Relaxed point defects in HfNbC (Pmn21)

Each is one defect in a periodic cell, named by the atoms that it adds and removes. Nearby atoms may have rearranged, and its site needn't be the most stable one. Unless it was free, the lattice is the bulk crystal's, which may come from another functional.

One Hf vacancy (C16Hf15Nb16), relaxed in r2SCAN:
47
Lattice="6.4926 -5.2116 -5.3775 6.4926 5.2116 -5.3775 6.4926 5.2116 5.3775" pbc="T T T"
Hf 11.357 -0.142 -8.153
C 9.743 -1.348 -7.101
Nb 8.109 -2.478 -6.117
Nb 11.361 2.726 -6.141
Nb 14.609 2.726 -6.141
Nb 8.067 2.763 -6.099
Hf 9.746 0.133 -5.399
Hf 12.985 0.132 -5.426
C 8.151 -3.812 -4.414
C 8.124 1.316 -4.398
C 11.359 1.35 -4.419
C 14.611 1.35 -4.419
Nb 6.493 -2.799 -3.517
Nb 12.985 2.493 -3.487
Nb 6.493 2.35 -3.367
Nb 9.726 2.465 -3.434
Hf 8.121 5.07 -2.775
Hf 4.852 -0.177 -2.712
Hf 8.133 -0.177 -2.712
Hf 11.414 -0.091 -2.658
Hf 11.353 5.079 -2.704
Hf 14.617 5.079 -2.704
C 12.985 3.836 -1.755
C 6.493 3.865 -1.791
C 6.493 -1.389 -1.747
C 3.199 -1.33 -1.671
C 9.787 -1.33 -1.671
C 9.735 3.863 -1.723
Nb 4.868 2.751 -0.754
Nb 8.118 2.751 -0.754
Nb 11.369 2.733 -0.739
Nb 11.411 7.975 -0.722
Hf 6.493 0.141 -0.051
Hf 3.274 0.165 -0.009
Hf 9.711 0.165 -0.009
Hf 9.732 5.344 -0.021
Hf 12.985 5.332 -0.032
C 4.893 1.36 0.974
C 8.092 1.36 0.974
C 11.326 1.399 0.964
C 11.353 6.527 0.979
Nb 6.493 2.487 1.922
Nb 9.752 7.677 1.944
Nb 3.313 2.497 1.974
Nb 9.673 2.497 1.974
Hf 8.064 5.12 2.72
C 6.493 3.858 3.722
